Relaxed structures from a DFT study of the La adatom on Si-terminated ThSi2-type LaSi2(101)

They can include metastable forms and reference structures, such as a clean host or a free molecule. Learned potentials proposed many of the starting structures, and made any amorphous part.

A slab (La26Si55), relaxed in r2SCAN with the first 30 atoms held:
81
Lattice="10.941 -7.189 0 10.941 7.189 0 0 0 25" pbc="T T F"
La 2.188 -0.597 6.5
La 6.565 -0.597 6.5
La 10.941 -0.597 6.5
La 15.317 -0.597 6.5
La 19.694 -0.597 6.5
Si 10.941 -5.637 7.187
Si 4.376 1.552 7.187
Si 8.753 1.552 7.187
Si 13.129 1.552 7.187
Si 17.506 1.552 7.187
Si 6.565 -3.413 7.898
Si 10.941 -3.413 7.898
Si 15.317 -3.413 7.898
Si 8.753 3.776 7.898
Si 13.129 3.776 7.898
Si 4.376 -2.376 8.229
Si 8.753 -2.376 8.229
Si 13.129 -2.376 8.229
Si 17.506 -2.376 8.229
Si 10.941 4.814 8.229
Si 4.376 -0.151 8.94
Si 8.753 -0.151 8.94
Si 13.129 -0.151 8.94
Si 17.506 -0.151 8.94
Si 10.941 7.038 8.94
La 8.753 -5.191 9.627
La 13.129 -5.191 9.627
La 6.565 1.998 9.627
La 10.941 1.998 9.627
La 15.317 1.998 9.627
La 10.941 -1.88 10.632
La 15.317 -1.881 10.632
La 13.129 5.299 10.642
La 6.546 -1.889 10.654
La 8.772 5.3 10.654
Si 10.95 -6.878 11.314
Si 4.367 0.311 11.314
Si 8.752 0.305 11.299
Si 13.129 0.288 11.343
Si 17.507 0.305 11.299
Si 10.923 -4.656 12.018
Si 4.394 2.533 12.018
Si 8.776 2.509 12.062
Si 13.129 2.512 12.064
Si 17.483 2.509 12.062
Si 8.716 -3.654 12.345
Si 6.601 3.535 12.345
Si 13.129 -3.635 12.359
Si 10.96 3.539 12.396
Si 15.298 3.539 12.396
Si 8.717 -1.424 12.99
Si 17.541 -1.425 12.99
Si 4.327 -1.404 13.051
Si 13.129 -1.445 13.066
Si 10.99 5.785 13.051
La 6.561 0.721 13.709
La 10.95 0.678 13.703
La 15.309 0.678 13.703
La 19.698 0.721 13.709
La 2.188 0.827 13.705
La 10.784 -3.13 14.708
La 15.475 -3.13 14.708
La 6.482 -3.134 14.821
La 8.835 4.055 14.821
La 13.129 4.047 14.909
Si 8.689 -1.004 15.329
Si 17.569 -1.004 15.329
Si 4.322 -0.936 15.436
Si 10.995 6.253 15.436
Si 13.129 -1.175 15.462
Si 13.13 1.076 16.087
Si 8.867 1.166 16.127
Si 17.392 1.166 16.127
Si 10.699 -5.9 16.203
Si 4.618 1.29 16.203
Si 8.541 -4.862 16.364
Si 6.776 2.327 16.364
Si 11.005 2.26 16.41
Si 15.254 2.26 16.411
Si 2.188 -0.45 16.503
La 13.129 -4.999 17.587

A slab (La26Si55), relaxed in r2SCAN with the first 30 atoms held:
81
Lattice="10.941 -7.189 0 10.941 7.189 0 0 0 25" pbc="T T F"
La 2.188 -0.597 6.5
La 6.565 -0.597 6.5
La 10.941 -0.597 6.5
La 15.317 -0.597 6.5
La 19.694 -0.597 6.5
Si 10.941 -5.637 7.187
Si 4.376 1.552 7.187
Si 8.753 1.552 7.187
Si 13.129 1.552 7.187
Si 17.506 1.552 7.187
Si 6.565 -3.413 7.898
Si 10.941 -3.413 7.898
Si 15.317 -3.413 7.898
Si 8.753 3.776 7.898
Si 13.129 3.776 7.898
Si 4.376 -2.376 8.229
Si 8.753 -2.376 8.229
Si 13.129 -2.376 8.229
Si 17.506 -2.376 8.229
Si 10.941 4.814 8.229
Si 4.376 -0.151 8.94
Si 8.753 -0.151 8.94
Si 13.129 -0.151 8.94
Si 17.506 -0.151 8.94
Si 10.941 7.038 8.94
La 8.753 -5.191 9.627
La 13.129 -5.191 9.627
La 6.565 1.998 9.627
La 10.941 1.998 9.627
La 15.317 1.998 9.627
La 6.556 -1.891 10.636
La 10.941 -1.896 10.647
La 15.317 -1.88 10.627
La 8.779 5.313 10.65
La 13.12 5.308 10.662
Si 10.95 -6.874 11.334
Si 4.381 0.302 11.301
Si 8.764 0.307 11.305
Si 13.117 0.275 11.347
Si 17.502 0.315 11.297
Si 4.423 2.528 11.977
Si 17.446 2.525 12.048
Si 10.924 -4.679 12.083
Si 8.831 2.531 12.07
Si 13.09 2.514 12.075
Si 13.134 -3.667 12.327
Si 6.651 3.547 12.318
Si 8.713 -3.663 12.369
Si 15.261 3.545 12.398
Si 10.966 3.616 12.428
Si 4.361 -1.398 13.017
Si 8.736 -1.435 12.999
Si 17.541 -1.407 12.977
Si 13.101 -1.498 13.113
Si 10.965 5.894 13.153
La 6.612 0.733 13.667
La 10.945 0.673 13.692
La 15.252 0.677 13.675
La 19.606 0.765 13.738
La 2.279 0.821 13.77
La 15.503 -3.125 14.546
La 10.788 -3.268 14.848
La 6.446 -3.118 14.793
La 8.851 4.125 14.864
La 13.094 4.088 14.873
Si 8.737 -1.036 15.343
Si 17.52 -1.013 15.33
Si 4.383 -0.935 15.353
Si 13.122 -1.281 15.549
Si 11.076 6.532 15.574
Si 13.04 1.012 16.121
Si 8.854 1.17 16.093
Si 4.691 1.269 16.092
Si 17.106 1.1 16.178
Si 6.752 2.354 16.335
Si 10.979 2.25 16.397
Si 15.072 2.238 16.435
Si 9.854 -6.11 16.585
Si 12.078 -5.738 16.614
Si 8.047 -4.812 16.766
La 14.038 -3.909 17.471

A slab (La26Si55), relaxed in r2SCAN with the first 30 atoms held:
81
Lattice="10.941 -7.189 0 10.941 7.189 0 0 0 25" pbc="T T F"
La 2.188 -0.597 6.5
La 6.565 -0.597 6.5
La 10.941 -0.597 6.5
La 15.317 -0.597 6.5
La 19.694 -0.597 6.5
Si 10.941 -5.637 7.187
Si 4.376 1.552 7.187
Si 8.753 1.552 7.187
Si 13.129 1.552 7.187
Si 17.506 1.552 7.187
Si 6.565 -3.413 7.898
Si 10.941 -3.413 7.898
Si 15.317 -3.413 7.898
Si 8.753 3.776 7.898
Si 13.129 3.776 7.898
Si 4.376 -2.376 8.229
Si 8.753 -2.376 8.229
Si 13.129 -2.376 8.229
Si 17.506 -2.376 8.229
Si 10.941 4.814 8.229
Si 4.376 -0.151 8.94
Si 8.753 -0.151 8.94
Si 13.129 -0.151 8.94
Si 17.506 -0.151 8.94
Si 10.941 7.038 8.94
La 8.753 -5.191 9.627
La 13.129 -5.191 9.627
La 6.565 1.998 9.627
La 10.941 1.998 9.627
La 15.317 1.998 9.627
La 10.942 -1.881 10.639
La 15.323 -1.899 10.64
La 8.74 5.3 10.642
La 13.136 5.314 10.621
La 6.568 -1.874 10.655
Si 10.928 -6.87 11.301
Si 4.392 0.304 11.347
Si 8.728 0.312 11.323
Si 13.151 0.305 11.291
Si 17.499 0.313 11.322
Si 13.148 2.534 12.003
Si 10.924 -4.658 12.054
Si 4.376 2.518 12.073
Si 8.748 2.525 12.051
Si 17.517 2.537 12.073
Si 10.937 3.527 12.324
Si 8.753 -3.622 12.372
Si 13.116 -3.644 12.356
Si 15.328 3.558 12.35
Si 6.559 3.523 12.456
Si 8.744 -1.384 13.041
Si 13.146 -1.42 12.997
Si 17.487 -1.415 13.027
Si 10.932 5.761 12.983
Si 4.395 -1.411 13.075
La 11 0.715 13.646
La 2.139 0.737 13.666
La 15.328 0.737 13.682
La 19.675 0.712 13.694
La 6.565 0.771 13.901
La 13.099 4.05 14.68
La 15.194 -3.159 14.824
La 6.606 -3.084 14.841
La 10.904 -3.125 14.821
La 8.851 4.073 14.782
Si 13.129 -0.994 15.343
Si 17.471 -1.039 15.4
Si 8.826 -0.938 15.373
Si 10.946 6.212 15.363
Si 4.406 -0.964 15.48
Si 9.041 1.291 15.985
Si 13.181 1.179 16.137
Si 10.753 -6.033 16.234
Si 4.097 1.216 16.221
Si 17.515 1.164 16.163
Si 12.902 -4.94 16.431
Si 8.652 -4.847 16.395
Si 11.102 2.304 16.367
Si 15.322 2.293 16.415
Si 4.194 -2.696 17.104
La 2.085 -0.563 17.572

A slab (La26Si55), relaxed in r2SCAN with the first 30 atoms held:
81
Lattice="10.941 -7.189 0 10.941 7.189 0 0 0 25" pbc="T T F"
La 2.188 -0.597 6.5
La 6.565 -0.597 6.5
La 10.941 -0.597 6.5
La 15.317 -0.597 6.5
La 19.694 -0.597 6.5
Si 10.941 -5.637 7.187
Si 4.376 1.552 7.187
Si 8.753 1.552 7.187
Si 13.129 1.552 7.187
Si 17.506 1.552 7.187
Si 6.565 -3.413 7.898
Si 10.941 -3.413 7.898
Si 15.317 -3.413 7.898
Si 8.753 3.776 7.898
Si 13.129 3.776 7.898
Si 4.376 -2.376 8.229
Si 8.753 -2.376 8.229
Si 13.129 -2.376 8.229
Si 17.506 -2.376 8.229
Si 10.941 4.814 8.229
Si 4.376 -0.151 8.94
Si 8.753 -0.151 8.94
Si 13.129 -0.151 8.94
Si 17.506 -0.151 8.94
Si 10.941 7.038 8.94
La 8.753 -5.191 9.627
La 13.129 -5.191 9.627
La 6.565 1.998 9.627
La 10.941 1.998 9.627
La 15.317 1.998 9.627
La 6.573 -1.885 10.645
La 15.318 -1.884 10.63
La 8.756 5.308 10.644
La 13.139 5.307 10.635
La 10.921 -1.885 10.655
Si 10.936 -6.868 11.312
Si 4.387 0.323 11.313
Si 8.739 0.303 11.323
Si 13.128 0.295 11.294
Si 17.504 0.303 11.32
Si 4.363 2.544 12.031
Si 8.757 2.528 12.033
Si 13.138 2.511 12.019
Si 10.906 -4.654 12.077
Si 17.515 2.516 12.07
Si 13.095 -3.649 12.345
Si 10.955 3.526 12.341
Si 8.727 -3.622 12.401
Si 6.566 3.549 12.394
Si 15.331 3.521 12.363
Si 4.415 -1.428 13.011
Si 13.114 -1.437 12.996
Si 17.504 -1.427 13.017
Si 10.968 5.758 13.002
Si 8.707 -1.383 13.099
La 10.957 0.708 13.679
La 15.317 0.684 13.688
La 19.689 0.69 13.712
La 2.172 0.754 13.67
La 6.546 0.822 13.748
La 13.153 4.024 14.715
La 15.195 -3.16 14.785
La 8.877 4.067 14.783
La 6.555 -3.136 14.89
La 10.823 -3.123 14.879
Si 13.07 -1.033 15.334
Si 17.484 -1.095 15.377
Si 4.323 -1.01 15.364
Si 10.986 6.221 15.385
Si 8.574 -0.875 15.529
Si 17.452 1.122 16.101
Si 13.249 1.155 16.091
Si 9.043 1.347 16.11
Si 10.78 -5.99 16.187
Si 4.486 1.203 16.17
Si 12.978 -4.966 16.389
Si 8.619 -4.927 16.407
Si 11.171 2.276 16.374
Si 15.341 2.286 16.401
Si 6.315 -0.448 16.61
La 2.226 -0.401 17.46

A slab (La26Si55), relaxed in r2SCAN with the first 30 atoms held:
81
Lattice="10.941 -7.189 0 10.941 7.189 0 0 0 25" pbc="T T F"
La 2.188 -0.597 6.5
La 6.565 -0.597 6.5
La 10.941 -0.597 6.5
La 15.317 -0.597 6.5
La 19.694 -0.597 6.5
Si 10.941 -5.637 7.187
Si 4.376 1.552 7.187
Si 8.753 1.552 7.187
Si 13.129 1.552 7.187
Si 17.506 1.552 7.187
Si 6.565 -3.413 7.898
Si 10.941 -3.413 7.898
Si 15.317 -3.413 7.898
Si 8.753 3.776 7.898
Si 13.129 3.776 7.898
Si 4.376 -2.376 8.229
Si 8.753 -2.376 8.229
Si 13.129 -2.376 8.229
Si 17.506 -2.376 8.229
Si 10.941 4.814 8.229
Si 4.376 -0.151 8.94
Si 8.753 -0.151 8.94
Si 13.129 -0.151 8.94
Si 17.506 -0.151 8.94
Si 10.941 7.038 8.94
La 8.753 -5.191 9.627
La 13.129 -5.191 9.627
La 6.565 1.998 9.627
La 10.941 1.998 9.627
La 15.317 1.998 9.627
La 6.578 -1.876 10.636
La 15.316 -1.903 10.643
La 8.748 5.311 10.646
La 13.133 5.321 10.631
La 10.93 -1.874 10.653
Si 10.931 -6.856 11.307
Si 4.4 0.336 11.332
Si 8.737 0.307 11.341
Si 13.143 0.302 11.296
Si 17.495 0.289 11.318
Si 8.756 2.541 12.032
Si 13.127 2.525 12.007
Si 17.521 2.513 12.008
Si 10.905 -4.637 12.072
Si 4.359 2.54 12.111
Si 15.328 3.525 12.307
Si 10.943 3.553 12.327
Si 8.741 -3.599 12.362
Si 13.094 -3.618 12.355
Si 6.561 3.546 12.442
Si 4.41 -1.431 12.996
Si 13.124 -1.404 13.019
Si 17.477 -1.412 13.039
Si 10.938 5.784 13.008
Si 8.724 -1.367 13.134
La 10.986 0.74 13.633
La 15.322 0.746 13.667
La 19.678 0.716 13.697
La 2.134 0.772 13.671
La 6.624 0.798 13.768
La 6.576 -3.144 14.7
La 13.122 4.086 14.675
La 10.81 -3.056 14.85
La 15.113 -3.129 14.841
La 8.866 4.09 14.785
Si 4.329 -0.757 15.258
Si 17.441 -1.062 15.41
Si 13.099 -0.954 15.375
Si 10.972 6.258 15.389
Si 8.553 -0.953 15.605
Si 9 1.315 16.012
Si 17.522 1.166 16.106
Si 13.203 1.256 16.107
Si 10.743 -5.951 16.23
Si 12.808 -4.835 16.329
Si 11.088 2.323 16.336
Si 8.616 -4.839 16.445
Si 15.391 2.324 16.492
Si 6.193 -0.825 16.804
Si 4.431 -2.536 16.989
La 2.28 -0.308 17.415

A slab (La26Si55), relaxed in r2SCAN with the first 30 atoms held:
81
Lattice="10.941 -7.189 0 10.941 7.189 0 0 0 25" pbc="T T F"
La 2.188 -0.597 6.5
La 6.565 -0.597 6.5
La 10.941 -0.597 6.5
La 15.317 -0.597 6.5
La 19.694 -0.597 6.5
Si 10.941 -5.637 7.187
Si 4.376 1.552 7.187
Si 8.753 1.552 7.187
Si 13.129 1.552 7.187
Si 17.506 1.552 7.187
Si 6.565 -3.413 7.898
Si 10.941 -3.413 7.898
Si 15.317 -3.413 7.898
Si 8.753 3.776 7.898
Si 13.129 3.776 7.898
Si 4.376 -2.376 8.229
Si 8.753 -2.376 8.229
Si 13.129 -2.376 8.229
Si 17.506 -2.376 8.229
Si 10.941 4.814 8.229
Si 4.376 -0.151 8.94
Si 8.753 -0.151 8.94
Si 13.129 -0.151 8.94
Si 17.506 -0.151 8.94
Si 10.941 7.038 8.94
La 8.753 -5.191 9.627
La 13.129 -5.191 9.627
La 6.565 1.998 9.627
La 10.941 1.998 9.627
La 15.317 1.998 9.627
La 6.574 -1.898 10.646
La 10.923 -1.898 10.639
La 15.313 -1.88 10.625
La 8.764 5.312 10.622
La 13.136 5.314 10.654
Si 10.932 -6.866 11.313
Si 4.407 0.297 11.308
Si 8.745 0.3 11.329
Si 13.099 0.306 11.291
Si 17.516 0.337 11.306
Si 4.388 2.522 12.013
Si 13.126 2.526 12.028
Si 10.931 -4.669 12.072
Si 8.773 2.531 12.058
Si 17.506 2.526 12.088
Si 13.129 -3.656 12.332
Si 6.578 3.527 12.348
Si 10.956 3.554 12.378
Si 15.314 3.558 12.36
Si 8.749 -3.671 12.474
Si 17.565 -1.42 12.923
Si 4.422 -1.407 13.036
Si 8.731 -1.422 13.038
Si 13.111 -1.431 12.981
Si 10.92 5.799 13.013
La 15.271 0.721 13.65
La 2.235 0.721 13.701
La 10.925 0.709 13.69
La 6.591 0.768 13.747
La 19.705 0.775 13.967
La 15.274 -3.158 14.721
La 11.057 -3.138 14.804
La 13.193 4.022 14.79
La 8.84 4.138 14.754
La 6.433 -3.18 14.862
Si 17.313 -0.943 15.175
Si 13.138 -1.006 15.316
Si 4.408 -0.951 15.39
Si 8.742 -1.038 15.399
Si 11.237 6.171 15.379
Si 11.171 -5.964 16.128
Si 8.781 1.211 16.114
Si 12.984 1.158 16.13
Si 4.527 1.234 16.211
Si 17.22 1.125 16.288
Si 13.318 -4.888 16.397
Si 15.108 2.211 16.363
Si 10.894 2.34 16.398
Si 6.696 2.433 16.543
Si 20.533 -0.424 16.87
La 18.004 -1.542 17.772

A slab (La26Si55), relaxed in r2SCAN with the first 30 atoms held:
81
Lattice="10.941 -7.189 0 10.941 7.189 0 0 0 25" pbc="T T F"
La 2.188 -0.597 6.5
La 6.565 -0.597 6.5
La 10.941 -0.597 6.5
La 15.317 -0.597 6.5
La 19.694 -0.597 6.5
Si 10.941 -5.637 7.187
Si 4.376 1.552 7.187
Si 8.753 1.552 7.187
Si 13.129 1.552 7.187
Si 17.506 1.552 7.187
Si 6.565 -3.413 7.898
Si 10.941 -3.413 7.898
Si 15.317 -3.413 7.898
Si 8.753 3.776 7.898
Si 13.129 3.776 7.898
Si 4.376 -2.376 8.229
Si 8.753 -2.376 8.229
Si 13.129 -2.376 8.229
Si 17.506 -2.376 8.229
Si 10.941 4.814 8.229
Si 4.376 -0.151 8.94
Si 8.753 -0.151 8.94
Si 13.129 -0.151 8.94
Si 17.506 -0.151 8.94
Si 10.941 7.038 8.94
La 8.753 -5.191 9.627
La 13.129 -5.191 9.627
La 6.565 1.998 9.627
La 10.941 1.998 9.627
La 15.317 1.998 9.627
La 15.315 -1.891 10.621
La 8.754 5.286 10.639
La 13.13 5.294 10.636
La 6.57 -1.871 10.658
La 10.936 -1.873 10.662
Si 10.934 -6.884 11.312
Si 4.363 0.297 11.303
Si 8.752 0.325 11.325
Si 13.143 0.314 11.308
Si 17.521 0.333 11.296
Si 4.322 2.52 12.014
Si 13.173 2.531 12.037
Si 10.899 -4.651 12.069
Si 8.749 2.519 12.072
Si 17.561 2.556 12.079
Si 6.529 3.511 12.331
Si 13.082 -3.655 12.358
Si 8.764 -3.56 12.422
Si 10.953 3.502 12.401
Si 15.365 3.56 12.362
Si 17.511 -1.451 12.956
Si 4.356 -1.41 13.014
Si 13.148 -1.421 13.024
Si 10.924 5.732 12.994
Si 8.763 -1.294 13.112
La 15.394 0.745 13.645
La 2.117 0.7 13.662
La 19.69 0.702 13.658
La 6.467 0.776 13.734
La 11.094 0.751 13.739
La 15.237 -3.155 14.671
La 10.912 -3.072 14.842
La 8.658 3.954 14.803
La 13.221 4.017 14.803
La 6.645 -3.067 14.881
Si 17.532 -1.03 15.313
Si 10.889 6.072 15.345
Si 4.362 -1.012 15.357
Si 13.232 -0.929 15.418
Si 8.77 -0.724 15.555
Si 10.857 -6.079 16.061
Si 3.938 1.109 16.204
Si 17.71 1.117 16.195
Si 13.475 1.251 16.179
Si 9.779 1.355 16.326
Si 8.831 -4.881 16.386
Si 12.886 -4.9 16.434
Si 15.613 2.256 16.409
Si 7.579 1.133 16.594
Si 5.763 2.426 16.839
La 15.472 -0.572 17.423

A slab (La26Si55), relaxed in r2SCAN with the first 30 atoms held:
81
Lattice="10.941 -7.189 0 10.941 7.189 0 0 0 25" pbc="T T F"
La 2.188 -0.597 6.5
La 6.565 -0.597 6.5
La 10.941 -0.597 6.5
La 15.317 -0.597 6.5
La 19.694 -0.597 6.5
Si 10.941 -5.637 7.187
Si 4.376 1.552 7.187
Si 8.753 1.552 7.187
Si 13.129 1.552 7.187
Si 17.506 1.552 7.187
Si 6.565 -3.413 7.898
Si 10.941 -3.413 7.898
Si 15.317 -3.413 7.898
Si 8.753 3.776 7.898
Si 13.129 3.776 7.898
Si 4.376 -2.376 8.229
Si 8.753 -2.376 8.229
Si 13.129 -2.376 8.229
Si 17.506 -2.376 8.229
Si 10.941 4.814 8.229
Si 4.376 -0.151 8.94
Si 8.753 -0.151 8.94
Si 13.129 -0.151 8.94
Si 17.506 -0.151 8.94
Si 10.941 7.038 8.94
La 8.753 -5.191 9.627
La 13.129 -5.191 9.627
La 6.565 1.998 9.627
La 10.941 1.998 9.627
La 15.317 1.998 9.627
La 6.575 -1.879 10.641
La 8.746 5.3 10.648
La 13.118 5.308 10.613
La 10.951 -1.874 10.655
La 15.316 -1.904 10.65
Si 10.93 -6.859 11.308
Si 4.35 0.309 11.311
Si 8.762 0.339 11.309
Si 13.151 0.294 11.311
Si 17.508 0.299 11.319
Si 13.153 2.529 11.994
Si 10.91 -4.642 12.089
Si 4.332 2.522 12.091
Si 8.753 2.538 12.061
Si 17.554 2.532 12.053
Si 10.947 3.535 12.325
Si 15.352 3.521 12.315
Si 8.767 -3.578 12.393
Si 13.089 -3.624 12.382
Si 6.544 3.528 12.418
Si 4.37 -1.454 13.003
Si 13.151 -1.406 13.035
Si 17.49 -1.434 13.032
Si 10.919 5.757 12.996
Si 8.778 -1.304 13.072
La 6.508 0.721 13.605
La 2.127 0.732 13.682
La 15.365 0.74 13.662
La 19.683 0.717 13.685
La 11.031 0.788 13.73
La 13.156 4.061 14.64
La 6.63 -3.074 14.784
La 8.829 3.993 14.816
La 15.171 -3.192 14.856
La 10.849 -3.036 14.884
Si 4.404 -0.909 15.311
Si 17.481 -1.078 15.399
Si 13.165 -0.99 15.391
Si 10.934 6.202 15.364
Si 8.684 -0.715 15.523
Si 17.595 1.148 16.132
Si 10.755 -5.989 16.211
Si 13.45 1.17 16.186
Si 12.815 -4.892 16.329
Si 7.608 1.347 16.277
Si 8.667 -4.848 16.422
Si 15.5 2.306 16.448
Si 9.815 1.161 16.554
Si 11.613 2.479 16.796
Si 4.287 -2.627 16.969
La 2.219 -0.434 17.395

A slab (La26Si55), relaxed in r2SCAN with the first 30 atoms held:
81
Lattice="10.941 -7.189 0 10.941 7.189 0 0 0 25" pbc="T T F"
La 2.188 -0.597 6.5
La 6.565 -0.597 6.5
La 10.941 -0.597 6.5
La 15.317 -0.597 6.5
La 19.694 -0.597 6.5
Si 10.941 -5.637 7.187
Si 4.376 1.552 7.187
Si 8.753 1.552 7.187
Si 13.129 1.552 7.187
Si 17.506 1.552 7.187
Si 6.565 -3.413 7.898
Si 10.941 -3.413 7.898
Si 15.317 -3.413 7.898
Si 8.753 3.776 7.898
Si 13.129 3.776 7.898
Si 4.376 -2.376 8.229
Si 8.753 -2.376 8.229
Si 13.129 -2.376 8.229
Si 17.506 -2.376 8.229
Si 10.941 4.814 8.229
Si 4.376 -0.151 8.94
Si 8.753 -0.151 8.94
Si 13.129 -0.151 8.94
Si 17.506 -0.151 8.94
Si 10.941 7.038 8.94
La 8.753 -5.191 9.627
La 13.129 -5.191 9.627
La 6.565 1.998 9.627
La 10.941 1.998 9.627
La 15.317 1.998 9.627
La 6.564 -1.893 10.635
La 10.946 -1.88 10.645
La 15.323 -1.882 10.636
La 8.749 5.302 10.641
La 13.118 5.304 10.65
Si 10.943 -6.868 11.299
Si 4.382 0.298 11.3
Si 8.745 0.298 11.324
Si 13.125 0.306 11.321
Si 17.513 0.313 11.313
Si 10.96 -4.65 12.028
Si 4.391 2.514 12.04
Si 8.752 2.511 12.083
Si 13.096 2.522 12.055
Si 17.502 2.525 12.058
Si 13.154 -3.65 12.344
Si 15.289 3.534 12.344
Si 8.76 -3.66 12.399
Si 6.578 3.54 12.381
Si 10.914 3.541 12.388
Si 4.373 -1.447 13.005
Si 8.736 -1.444 13.019
Si 13.153 -1.427 13.045
Si 17.562 -1.408 13.024
Si 10.884 5.793 13.02
La 2.212 0.706 13.686
La 6.561 0.678 13.695
La 10.915 0.685 13.719
La 15.288 0.755 13.683
La 19.752 0.79 13.726
La 11.065 -3.123 14.777
La 15.353 -3.142 14.761
La 13.025 4.068 14.801
La 6.426 -3.256 14.865
La 8.731 4.072 14.893
Si 4.349 -1.043 15.342
Si 8.71 -1.12 15.377
Si 13.181 -0.967 15.433
Si 17.46 -0.975 15.352
Si 10.939 6.223 15.413
Si 11.178 -5.903 16.065
Si 4.475 1.15 16.109
Si 8.686 1.105 16.095
Si 12.889 1.213 16.199
Si 18.08 1.087 16.273
Si 13.333 -4.896 16.393
Si 6.582 2.277 16.41
Si 14.944 2.343 16.362
Si 10.762 2.277 16.453
Si 20.188 -0.034 16.808
La 15.487 -0.2 17.447

A slab (La26Si55), relaxed in r2SCAN with the first 30 atoms held:
81
Lattice="10.941 -7.189 0 10.941 7.189 0 0 0 25" pbc="T T F"
La 2.188 -0.597 6.5
La 6.565 -0.597 6.5
La 10.941 -0.597 6.5
La 15.317 -0.597 6.5
La 19.694 -0.597 6.5
Si 10.941 -5.637 7.187
Si 4.376 1.552 7.187
Si 8.753 1.552 7.187
Si 13.129 1.552 7.187
Si 17.506 1.552 7.187
Si 6.565 -3.413 7.898
Si 10.941 -3.413 7.898
Si 15.317 -3.413 7.898
Si 8.753 3.776 7.898
Si 13.129 3.776 7.898
Si 4.376 -2.376 8.229
Si 8.753 -2.376 8.229
Si 13.129 -2.376 8.229
Si 17.506 -2.376 8.229
Si 10.941 4.814 8.229
Si 4.376 -0.151 8.94
Si 8.753 -0.151 8.94
Si 13.129 -0.151 8.94
Si 17.506 -0.151 8.94
Si 10.941 7.038 8.94
La 8.753 -5.191 9.627
La 13.129 -5.191 9.627
La 6.565 1.998 9.627
La 10.941 1.998 9.627
La 15.317 1.998 9.627
La 6.572 -1.894 10.635
La 10.933 -1.898 10.645
La 15.329 -1.878 10.631
La 13.116 5.31 10.637
La 8.757 5.311 10.66
Si 10.913 -6.889 11.328
Si 4.391 0.298 11.286
Si 8.755 0.308 11.32
Si 13.106 0.313 11.302
Si 17.518 0.324 11.325
Si 4.398 2.52 11.997
Si 13.088 2.537 12.036
Si 10.935 -4.68 12.057
Si 8.763 2.524 12.094
Si 17.501 2.534 12.051
Si 13.135 -3.672 12.328
Si 15.288 3.54 12.331
Si 6.581 3.534 12.364
Si 10.919 3.566 12.395
Si 8.752 -3.687 12.452
Si 4.371 -1.431 12.98
Si 8.756 -1.437 13.008
Si 13.129 -1.441 12.987
Si 17.552 -1.416 13.027
Si 10.912 5.803 13.061
La 15.237 0.757 13.649
La 2.24 0.703 13.651
La 6.579 0.701 13.68
La 10.928 0.701 13.705
La 19.687 0.772 13.975
La 15.291 -3.186 14.678
La 6.451 -3.095 14.751
La 11.049 -3.138 14.784
La 13.086 4.046 14.821
La 8.743 4.122 14.915
Si 4.345 -1.015 15.319
Si 17.24 -0.995 15.325
Si 8.745 -1.065 15.37
Si 13.131 -1.004 15.367
Si 11.003 6.238 15.396
Si 11.26 -5.91 16.027
Si 17.258 1.301 16.004
Si 4.492 1.163 16.095
Si 8.714 1.156 16.095
Si 12.953 1.148 16.19
Si 13.336 -4.919 16.378
Si 6.589 2.32 16.376
Si 10.838 2.308 16.412
Si 15.111 2.259 16.504
Si 18.555 -0.299 17.124
La 15.3 -0.522 17.491
